Relaxed structures from a DFT study of Ge on Ga's site at the threading edge (a-type) dislocation in GaN (P63mc)

They can include metastable forms and reference structures, such as a clean host or a free molecule. Learned potentials proposed many of the starting structures, and made any amorphous part.

The defect in the dipole's cell (Ga339GeN340), relaxed in r2SCAN:
680
Lattice="27.1054 0 -0.0001 1.511 27.6512 -0.0001 0 0 10.3674" pbc="T T T"
Ga 17.972 9.805 0.003
Ga 21.073 9.77 0.003
Ga 24.165 9.849 0.002
Ga 14.909 9.944 0.002
Ga 27.195 10.044 0
Ga 11.894 10.131 0.001
Ga 19.518 12.539 0.006
Ga 22.58 12.562 0.005
Ga 16.495 12.693 0.004
Ga 25.589 12.763 0.001
Ga 13.499 12.896 0.002
Ga 10.525 13.124 0.001
Ga 7.513 13.286 -0.001
Ga 21.037 15.25 0.003
Ga 18.051 15.42 0.006
Ga 24.022 15.462 0.002
Ga 15.076 15.664 0.005
Ga 26.981 15.767 0.001
Ga 12.078 15.864 0.004
Ga 2.895 15.974 0.002
Ga 9.045 16.015 0.003
Ga 5.968 16.056 0.001
Ga 16.726 18.418 0.009
Ga 25.331 18.479 0.005
Ga 13.697 18.607 0.007
Ga 1.271 18.685 0.003
Ga 10.622 18.748 0.004
Ga 4.377 18.797 0.002
Ga 7.506 18.816 0.002
Ga 15.57 21.293 0
Ga 12.337 21.45 0.001
Ga 9.117 21.543 0
Ga 5.892 21.559 -0.001
Ga 21.036 23.703 0.004
Ga 17.521 23.899 0.001
Ga 24.552 23.921 0.002
Ga 14.139 24.08 0
Ga 10.806 24.229 -0.001
Ga 15.938 26.662 0
Ga 26.143 26.669 -0.001
Ga 12.552 26.84 -0.001
N 17.976 9.818 1.948
N 21.076 9.781 1.947
N 24.169 9.861 1.946
N 14.907 9.96 1.949
N 11.878 10.148 1.946
N 27.209 10.056 1.943
N 3.034 10.378 1.923
N 8.943 10.42 1.924
N 5.987 10.652 1.9
N 19.525 12.562 1.942
N 22.57 12.584 1.94
N 16.506 12.713 1.946
N 25.579 12.777 1.94
N 13.51 12.918 1.947
N 1.433 13.069 1.937
N 10.533 13.138 1.939
N 4.436 13.295 1.93
N 7.526 13.316 1.93
N 21.03 15.294 1.925
N 18.056 15.445 1.94
N 24.018 15.471 1.934
N 15.086 15.686 1.949
N 26.969 15.785 1.942
N 12.089 15.882 1.946
N 2.883 15.991 1.94
N 9.058 16.033 1.942
N 5.968 16.07 1.94
N 22.478 18.108 1.914
N 19.577 18.154 1.941
N 16.695 18.435 1.947
N 25.356 18.498 1.942
N 13.687 18.622 1.949
N 1.281 18.696 1.944
N 4.381 18.802 1.945
N 7.509 18.821 1.946
N 10.623 18.758 1.947
N 23.443 21.171 1.934
N 26.577 21.343 1.947
N 19.52 1.53 1.962
N 16.192 1.587 1.963
N 22.857 1.575 1.963
N 12.819 1.744 1.963
N 26.25 1.727 1.962
N 2.56 1.911 1.964
N 9.423 1.925 1.965
N 5.995 2.088 1.971
N 17.881 4.279 1.958
N 21.164 4.265 1.958
N 24.472 4.337 1.959
N 14.586 4.373 1.96
N 0.729 4.497 1.961
N 11.244 4.536 1.962
N 4.167 4.709 1.969
N 7.819 4.728 1.971
N 19.523 7.011 1.954
N 22.732 7.032 1.953
N 16.322 7.077 1.954
N 25.954 7.147 1.953
N 13.121 7.216 1.955
N 2.092 7.363 1.951
N 9.893 7.415 1.952
N 5.211 7.798 1.95
N 6.78 7.809 1.951
N 18.649 21.094 1.968
N 15.507 21.295 1.953
N 12.32 21.446 1.954
N 2.677 21.483 1.951
N 9.115 21.536 1.953
N 5.898 21.55 1.952
N 21.031 23.627 1.983
N 17.521 23.861 1.969
N 24.559 23.896 1.967
N 14.138 24.058 1.962
N 27.957 24.081 1.959
N 4.199 24.223 1.959
N 10.808 24.209 1.96
N 7.507 24.268 1.959
N 19.35 26.455 1.969
N 22.715 26.458 1.969
N 15.943 26.629 1.965
N 26.142 26.636 1.963
N 2.443 26.814 1.961
N 12.555 26.812 1.963
N 5.831 26.967 1.964
N 9.18 26.967 1.964
Ge 19.964 19.917 2.5
Ga 22.227 19.897 2.536
Ga 17.849 0.674 2.59
Ga 21.193 0.674 2.589
Ga 14.472 0.825 2.591
Ga 24.586 0.825 2.59
Ga 0.889 1.002 2.591
Ga 11.084 1.004 2.591
Ga 4.308 1.172 2.589
Ga 7.68 1.174 2.589
Ga 16.216 3.437 2.59
Ga 19.519 3.38 2.59
Ga 22.831 3.422 2.59
Ga 12.881 3.587 2.59
Ga 26.186 3.565 2.59
Ga 2.483 3.751 2.594
Ga 9.499 3.769 2.594
Ga 5.995 3.967 2.595
Ga 17.907 6.121 2.592
Ga 21.134 6.106 2.592
Ga 14.684 6.216 2.591
Ga 24.374 6.176 2.59
Ga 0.529 6.332 2.589
Ga 11.449 6.377 2.59
Ga 3.818 6.53 2.59
Ga 8.175 6.552 2.592
Ga 19.518 8.846 2.596
Ga 16.4 8.915 2.596
Ga 22.649 8.866 2.595
Ga 25.757 8.98 2.595
Ga 13.323 9.057 2.595
Ga 1.7 9.186 2.595
Ga 10.291 9.246 2.596
Ga 4.61 9.553 2.588
Ga 7.377 9.57 2.588
Ga 17.977 11.645 2.598
Ga 21.056 11.604 2.597
Ga 24.131 11.688 2.596
Ga 14.944 11.8 2.596
Ga 27.152 11.895 2.592
Ga 11.945 11.997 2.593
Ga 3.007 12.197 2.591
Ga 8.972 12.24 2.592
Ga 5.987 12.406 2.591
Ga 19.508 14.369 2.6
Ga 22.574 14.392 2.596
Ga 16.499 14.541 2.596
Ga 25.584 14.603 2.592
Ga 13.522 14.764 2.595
Ga 1.438 14.898 2.592
Ga 10.528 14.969 2.593
Ga 4.446 15.098 2.594
Ga 7.506 15.12 2.594
Ga 21.04 17.066 2.594
Ga 18.044 17.248 2.604
Ga 24.024 17.278 2.592
Ga 15.121 17.528 2.598
Ga 26.938 17.619 2.593
Ga 12.112 17.719 2.594
Ga 2.861 17.814 2.593
Ga 5.951 17.891 2.593
Ga 9.05 17.856 2.593
Ga 16.969 20.247 2.604
Ga 25.093 20.318 2.588
Ga 1.119 20.52 2.587
Ga 13.858 20.454 2.59
Ga 4.307 20.63 2.589
Ga 10.691 20.589 2.59
Ga 7.504 20.651 2.59
Ga 19.172 22.939 2.603
Ga 22.912 22.949 2.596
Ga 15.758 23.121 2.592
Ga 26.323 23.163 2.586
Ga 2.564 23.314 2.587
Ga 12.43 23.281 2.589
Ga 5.865 23.386 2.588
Ga 9.143 23.373 2.589
Ga 21.033 25.55 2.589
Ga 17.6 25.714 2.589
Ga 24.475 25.735 2.59
Ga 14.204 25.897 2.591
Ga 27.888 25.915 2.589
Ga 4.168 26.064 2.588
Ga 7.506 26.113 2.588
Ga 10.836 26.054 2.589
N 17.911 6.128 4.545
N 21.127 6.115 4.545
N 14.71 6.218 4.544
N 24.348 6.183 4.543
N 0.447 6.325 4.539
N 11.534 6.366 4.54
N 3.561 6.492 4.52
N 8.437 6.512 4.521
N 19.515 8.844 4.54
N 16.402 8.907 4.539
N 22.643 8.864 4.538
N 13.341 9.043 4.538
N 25.74 8.971 4.535
N 1.661 9.169 4.531
N 10.333 9.224 4.532
N 4.538 9.54 4.5
N 7.453 9.557 4.501
N 17.967 11.633 4.537
N 21.055 11.596 4.536
N 24.138 11.675 4.533
N 14.938 11.784 4.538
N 27.157 11.883 4.533
N 11.942 11.979 4.537
N 3.003 12.194 4.523
N 8.978 12.235 4.524
N 5.988 12.372 4.511
N 19.498 14.35 4.53
N 22.584 14.373 4.526
N 16.493 14.528 4.535
N 25.588 14.598 4.531
N 13.516 14.746 4.539
N 1.442 14.889 4.531
N 10.522 14.958 4.534
N 4.452 15.083 4.528
N 7.499 15.103 4.529
N 21.03 17.015 4.505
N 18.076 17.244 4.526
N 23.985 17.289 4.52
N 15.145 17.516 4.543
N 26.917 17.61 4.535
N 12.118 17.707 4.541
N 2.854 17.805 4.536
N 9.048 17.847 4.538
N 5.947 17.884 4.537
N 20.229 19.853 4.488
N 21.804 19.863 4.525
N 24.928 20.302 4.543
N 13.904 20.449 4.55
N 28.174 20.519 4.545
N 4.292 20.632 4.544
N 10.703 20.588 4.547
N 7.501 20.653 4.545
N 5.862 23.399 4.55
N 17.845 0.696 4.557
N 21.196 0.698 4.556
N 14.471 0.849 4.554
N 24.585 0.853 4.553
N 0.887 1.03 4.555
N 11.085 1.028 4.556
N 4.312 1.205 4.559
N 7.676 1.204 4.56
N 19.519 3.397 4.551
N 22.828 3.443 4.55
N 16.217 3.454 4.551
N 12.889 3.603 4.551
N 26.177 3.586 4.55
N 2.469 3.767 4.558
N 9.513 3.781 4.559
N 5.995 4.028 4.571
N 17.126 20.244 4.552
N 19.204 22.931 4.568
N 22.861 22.956 4.565
N 15.78 23.126 4.559
N 26.299 23.169 4.554
N 2.556 23.328 4.551
N 12.437 23.291 4.553
N 9.144 23.384 4.55
N 21.031 25.575 4.565
N 17.603 25.736 4.557
N 24.469 25.756 4.556
N 14.206 25.917 4.555
N 27.884 25.939 4.554
N 4.17 26.09 4.554
N 7.505 26.133 4.553
N 10.833 26.076 4.555
Ga 4.884 7.714 5.085
Ga 7.11 7.73 5.086
Ga 16.188 1.613 5.181
Ga 19.52 1.554 5.181
Ga 22.86 1.604 5.181
Ga 12.819 1.769 5.181
Ga 26.249 1.755 5.181
Ga 2.556 1.936 5.181
Ga 9.426 1.947 5.181
Ga 5.995 2.122 5.178
Ga 17.881 4.292 5.18
Ga 21.162 4.279 5.18
Ga 14.591 4.385 5.178
Ga 24.466 4.353 5.178
Ga 0.711 4.509 5.176
Ga 11.262 4.544 5.176
Ga 4.121 4.734 5.182
Ga 7.866 4.752 5.182
Ga 19.521 7.012 5.182
Ga 22.719 7.034 5.181
Ga 16.333 7.074 5.181
Ga 25.91 7.145 5.179
Ga 13.166 7.21 5.178
Ga 1.946 7.351 5.178
Ga 10.042 7.401 5.179
Ga 17.972 9.805 5.187
Ga 21.073 9.77 5.187
Ga 24.165 9.849 5.186
Ga 14.909 9.944 5.185
Ga 27.195 10.044 5.184
Ga 11.894 10.13 5.184
Ga 3.012 10.375 5.178
Ga 8.968 10.416 5.179
Ga 5.989 10.574 5.167
Ga 19.517 12.539 5.191
Ga 22.579 12.562 5.189
Ga 16.494 12.691 5.188
Ga 25.589 12.763 5.185
Ga 13.499 12.896 5.186
Ga 1.444 13.057 5.183
Ga 10.525 13.124 5.184
Ga 4.451 13.266 5.182
Ga 7.513 13.286 5.183
Ga 21.036 15.249 5.195
Ga 18.048 15.415 5.195
Ga 24.02 15.462 5.189
Ga 15.074 15.663 5.19
Ga 26.981 15.767 5.185
Ga 12.077 15.864 5.188
Ga 2.895 15.974 5.186
Ga 9.045 16.015 5.186
Ga 5.968 16.056 5.185
Ga 19.634 18.079 5.195
Ga 22.415 18.102 5.197
Ga 16.721 18.414 5.203
Ga 25.328 18.478 5.191
Ga 13.695 18.607 5.191
Ga 1.27 18.685 5.187
Ga 10.621 18.748 5.188
Ga 4.376 18.797 5.186
Ga 7.505 18.816 5.186
Ga 18.812 21.126 5.191
Ga 23.223 21.15 5.191
Ga 15.562 21.292 5.19
Ga 26.503 21.338 5.184
Ga 12.335 21.45 5.185
Ga 2.654 21.49 5.182
Ga 9.116 21.543 5.184
Ga 5.891 21.559 5.183
Ga 21.035 23.705 5.196
Ga 17.518 23.902 5.193
Ga 24.553 23.922 5.189
Ga 14.138 24.08 5.185
Ga 27.952 24.104 5.183
Ga 4.198 24.245 5.182
Ga 10.805 24.229 5.183
Ga 7.505 24.286 5.182
Ga 19.345 26.494 5.182
Ga 22.721 26.497 5.182
Ga 15.938 26.663 5.184
Ga 26.143 26.669 5.183
Ga 2.444 26.844 5.182
Ga 12.551 26.84 5.183
Ga 5.835 26.995 5.18
Ga 9.175 26.993 5.181
N 19.521 1.532 7.146
N 16.191 1.589 7.147
N 22.858 1.576 7.146
N 12.818 1.746 7.146
N 26.251 1.727 7.145
N 2.56 1.911 7.148
N 9.422 1.926 7.149
N 17.881 4.28 7.142
N 21.164 4.266 7.142
N 24.472 4.337 7.142
N 14.586 4.373 7.143
N 0.73 4.497 7.145
N 11.243 4.537 7.146
N 19.523 7.011 7.137
N 22.733 7.032 7.137
N 16.322 7.077 7.138
N 25.954 7.147 7.137
N 13.121 7.216 7.139
N 2.092 7.363 7.135
N 9.892 7.415 7.136
N 5.211 7.798 7.134
N 6.78 7.809 7.135
N 17.976 9.818 7.132
N 21.076 9.781 7.131
N 24.169 9.861 7.129
N 14.906 9.958 7.132
N 11.878 10.148 7.129
N 27.209 10.056 7.127
N 3.034 10.378 7.107
N 8.942 10.42 7.108
N 5.987 10.652 7.083
N 19.525 12.562 7.126
N 22.571 12.584 7.123
N 16.504 12.709 7.13
N 25.58 12.777 7.124
N 13.509 12.918 7.131
N 1.434 13.069 7.121
N 10.533 13.138 7.123
N 4.437 13.295 7.113
N 7.526 13.316 7.114
N 21.035 15.295 7.114
N 18.048 15.434 7.126
N 24.02 15.473 7.119
N 15.084 15.686 7.133
N 26.971 15.784 7.126
N 12.087 15.881 7.129
N 2.884 15.991 7.124
N 9.057 16.033 7.125
N 5.969 16.07 7.124
N 19.573 18.117 7.1
N 22.484 18.128 7.104
N 16.693 18.44 7.138
N 25.362 18.497 7.126
N 13.684 18.621 7.133
N 1.283 18.695 7.127
N 4.381 18.801 7.129
N 7.509 18.821 7.13
N 10.622 18.758 7.131
N 18.591 21.149 7.116
N 23.459 21.17 7.116
N 15.492 21.298 7.14
N 26.577 21.341 7.133
N 12.316 21.447 7.138
N 2.677 21.483 7.135
N 9.113 21.537 7.137
N 5.898 21.551 7.136
N 14.134 24.061 7.146
N 27.957 24.081 7.143
N 4.199 24.223 7.142
N 10.807 24.21 7.144
N 7.507 24.268 7.143
N 15.94 26.636 7.148
N 26.142 26.637 7.147
N 2.443 26.814 7.145
N 12.554 26.814 7.146
N 5.831 26.968 7.148
N 9.18 26.968 7.148
N 5.995 2.088 7.155
N 4.167 4.709 7.153
N 7.819 4.728 7.154
N 21.029 23.636 7.169
N 17.511 23.882 7.156
N 24.56 23.899 7.152
N 19.349 26.46 7.153
N 22.715 26.461 7.153
Ga 19.919 19.941 7.688
Ga 22.146 19.951 7.695
Ga 17.849 0.676 7.773
Ga 21.193 0.675 7.773
Ga 14.47 0.828 7.774
Ga 24.587 0.826 7.774
Ga 0.889 1.002 7.775
Ga 11.083 1.005 7.775
Ga 4.308 1.172 7.772
Ga 7.68 1.174 7.772
Ga 16.216 3.438 7.774
Ga 19.52 3.381 7.774
Ga 22.831 3.423 7.773
Ga 12.88 3.588 7.774
Ga 26.186 3.566 7.774
Ga 2.483 3.751 7.778
Ga 9.498 3.769 7.778
Ga 5.995 3.967 7.779
Ga 17.907 6.122 7.776
Ga 21.134 6.106 7.775
Ga 14.684 6.216 7.775
Ga 24.374 6.176 7.774
Ga 0.529 6.332 7.773
Ga 11.448 6.377 7.773
Ga 3.818 6.53 7.774
Ga 8.174 6.553 7.775
Ga 19.518 8.846 7.779
Ga 16.4 8.915 7.78
Ga 22.65 8.867 7.779
Ga 25.757 8.979 7.779
Ga 13.322 9.057 7.779
Ga 1.7 9.186 7.779
Ga 10.29 9.246 7.779
Ga 4.61 9.553 7.772
Ga 7.378 9.57 7.772
Ga 17.977 11.646 7.781
Ga 21.057 11.605 7.78
Ga 24.132 11.688 7.779
Ga 14.943 11.798 7.78
Ga 27.153 11.895 7.776
Ga 11.944 11.997 7.777
Ga 3.007 12.197 7.775
Ga 8.972 12.24 7.775
Ga 5.987 12.406 7.775
Ga 19.509 14.373 7.782
Ga 22.576 14.394 7.779
Ga 16.495 14.537 7.781
Ga 25.584 14.604 7.776
Ga 13.52 14.764 7.778
Ga 1.439 14.898 7.776
Ga 10.527 14.968 7.777
Ga 4.446 15.098 7.777
Ga 7.506 15.12 7.778
Ga 21.035 17.087 7.767
Ga 18.054 17.248 7.78
Ga 24.019 17.287 7.773
Ga 15.123 17.53 7.782
Ga 26.94 17.619 7.777
Ga 12.111 17.718 7.778
Ga 2.862 17.814 7.777
Ga 5.951 17.891 7.776
Ga 9.05 17.856 7.777
Ga 16.979 20.265 7.778
Ga 25.084 20.314 7.772
Ga 13.854 20.454 7.774
Ga 28.224 20.52 7.771
Ga 4.307 20.63 7.772
Ga 10.689 20.589 7.774
Ga 7.503 20.651 7.773
Ga 19.16 22.924 7.775
Ga 22.908 22.941 7.776
Ga 15.757 23.125 7.771
Ga 26.321 23.161 7.769
Ga 2.564 23.314 7.77
Ga 12.429 23.281 7.772
Ga 5.865 23.386 7.772
Ga 9.143 23.373 7.772
Ga 21.032 25.551 7.772
Ga 17.598 25.723 7.775
Ga 24.474 25.736 7.774
Ga 14.203 25.899 7.774
Ga 27.887 25.915 7.773
Ga 4.168 26.064 7.772
Ga 7.505 26.113 7.772
Ga 10.835 26.054 7.773
N 17.846 0.696 9.741
N 21.196 0.698 9.74
N 14.471 0.849 9.738
N 24.585 0.853 9.737
N 0.887 1.03 9.738
N 11.085 1.028 9.739
N 4.312 1.205 9.743
N 7.676 1.204 9.743
N 19.519 3.397 9.735
N 22.828 3.443 9.734
N 16.217 3.454 9.735
N 12.889 3.603 9.735
N 26.177 3.586 9.734
N 2.469 3.767 9.742
N 9.513 3.781 9.742
N 17.911 6.128 9.729
N 21.127 6.115 9.728
N 14.71 6.218 9.727
N 24.348 6.183 9.727
N 0.447 6.325 9.723
N 11.534 6.366 9.724
N 3.561 6.492 9.703
N 8.437 6.512 9.704
N 19.515 8.844 9.724
N 16.402 8.907 9.723
N 22.643 8.864 9.722
N 13.341 9.044 9.721
N 25.741 8.97 9.719
N 1.661 9.168 9.714
N 10.333 9.225 9.716
N 4.539 9.54 9.684
N 7.453 9.557 9.685
N 17.967 11.633 9.72
N 21.055 11.595 9.719
N 24.139 11.675 9.717
N 14.939 11.785 9.722
N 27.157 11.882 9.717
N 11.942 11.979 9.721
N 3.003 12.193 9.707
N 8.978 12.235 9.708
N 5.989 12.372 9.695
N 19.498 14.349 9.713
N 22.587 14.371 9.711
N 16.494 14.53 9.721
N 25.59 14.596 9.714
N 13.517 14.747 9.723
N 1.443 14.889 9.715
N 10.522 14.958 9.718
N 4.452 15.083 9.712
N 7.499 15.103 9.712
N 21.033 17.015 9.69
N 18.087 17.25 9.715
N 23.991 17.286 9.704
N 15.149 17.518 9.727
N 26.919 17.61 9.72
N 12.12 17.708 9.725
N 2.855 17.805 9.72
N 9.049 17.847 9.722
N 5.948 17.884 9.72
N 21.817 19.868 9.748
N 17.14 20.252 9.742
N 24.933 20.304 9.73
N 13.907 20.449 9.735
N 28.177 20.519 9.729
N 4.293 20.633 9.728
N 10.704 20.588 9.731
N 7.502 20.653 9.729
N 22.864 22.957 9.748
N 15.78 23.127 9.742
N 26.3 23.17 9.737
N 2.556 23.329 9.734
N 12.438 23.291 9.737
N 5.862 23.399 9.733
N 9.144 23.384 9.734
N 21.032 25.576 9.75
N 17.603 25.737 9.744
N 24.469 25.757 9.741
N 14.207 25.917 9.739
N 27.884 25.94 9.737
N 4.17 26.09 9.738
N 7.505 26.133 9.737
N 10.833 26.076 9.739
N 5.995 4.028 9.755
N 20.251 19.859 9.75
N 19.203 22.931 9.754
Ga 4.884 7.714 10.268
Ga 7.11 7.73 10.269
Ga 16.188 1.613 10.365
Ga 19.52 1.554 10.364
Ga 22.861 1.604 10.364
Ga 12.819 1.769 10.365
Ga 26.249 1.755 10.365
Ga 2.556 1.936 10.364
Ga 9.426 1.947 10.364
Ga 5.995 2.122 10.362
Ga 17.881 4.292 10.364
Ga 21.162 4.279 10.364
Ga 14.591 4.385 10.362
Ga 24.466 4.353 10.362
Ga 0.711 4.509 10.359
Ga 11.262 4.544 10.359
Ga 4.121 4.734 10.365
Ga 7.866 4.752 10.366
Ga 19.521 7.012 10.366
Ga 22.719 7.034 10.365
Ga 16.333 7.074 10.365
Ga 25.911 7.145 10.362
Ga 13.166 7.21 10.362
Ga 1.946 7.351 10.362
Ga 10.042 7.401 10.362
Ga 3.012 10.375 10.362
Ga 8.968 10.416 10.362
Ga 5.99 10.574 10.35
Ga 1.444 13.057 10.366
Ga 4.452 13.266 10.366
Ga 19.646 18.099 10.358
Ga 22.421 18.107 10.361
Ga 18.846 21.117 10.354
Ga 23.219 21.144 10.363
Ga 26.504 21.338 10.363
Ga 2.655 21.491 10.366
Ga 27.952 24.104 10.366
Ga 4.198 24.245 10.365
Ga 7.506 24.286 10.366
Ga 19.345 26.494 10.365
Ga 22.721 26.497 10.365
Ga 2.444 26.844 10.366
Ga 5.835 26.995 10.364
Ga 9.175 26.993 10.364
